Relaxed surfaces of ZnTePO6H (P21)

Miller indices refer to the conventional cell with roughly a = 4.8 Å, b = 5.0 Å, c = 8.9 Å, beta = 94.0°. A slab's termination, or an adsorbate's site, needn't be the most stable one. Unless it was free, the lattice is the bulk crystal's, which may come from another functional.

A (10-1) slab (6 H, 36 O, 6 P, 6 Te and 6 Zn atoms), relaxed in r2SCAN+rVV10:
60
Lattice="5.1721 0 0 0 10.2873 0 0 0 26.7316" pbc="T T F"
O 1.016 0.718 6.332
Te 1.738 2.152 7.263
O 2.189 7.875 7.354
Zn 1.445 9.593 7.531
O 4.109 6.407 8.026
H 3.898 5.376 8.1
O 2.738 1.009 8.313
O 3.629 4.028 8.325
O 0.197 2.222 8.455
P 2.995 7.337 8.516
P 4.719 3.456 9.219
O 3.651 8.517 9.281
H 1.533 5.825 9.362
O 1.02 9.588 9.433
O 0.63 4.422 9.619
O 2.094 6.618 9.588
Zn 2.513 0.435 10.246
O 4.022 2.785 10.458
Te 5.153 8.725 10.716
O 1.451 1.92 11.023
O 4.244 0.02 11.158
Te 2.32 3.491 11.555
O 1.722 9.387 11.942
Zn 4.929 1.64 12.18
O 4.147 5.479 12.515
H 3.856 6.443 12.671
O 3.625 7.921 12.777
O 3.221 2.556 12.917
O 0.593 3.637 12.861
P 2.548 8.908 13.16
P 5.134 4.867 13.571
O 0.635 0.933 13.814
O 3.179 10.139 13.871
O 1.039 5.855 13.955
H 1.27 7.333 14.061
O 1.56 8.297 14.216
Zn 2.343 1.849 14.551
O 4.308 4.389 14.79
Te 4.907 10.285 15.176
O 1.658 3.468 15.574
O 4.037 1.569 15.708
Te 2.567 5.051 16.016
O 1.436 0.704 16.274
Zn 5.099 3.054 16.485
O 4.68 7.158 17.143
O 3.216 9.354 17.113
O 3.606 4.188 17.298
H 4.119 7.951 17.37
P 2.133 0.032 17.513
O 1.065 5.259 17.45
P 0.408 6.438 18.216
O 2.783 1.267 18.276
O 0.152 2.48 18.418
O 1.043 9.748 18.407
H 1.312 8.4 18.631
O 1.523 7.369 18.706
Zn 4.031 4.183 19.2
O 4.775 5.901 19.378
Te 4.324 1.336 19.469
O 3.602 2.771 20.399
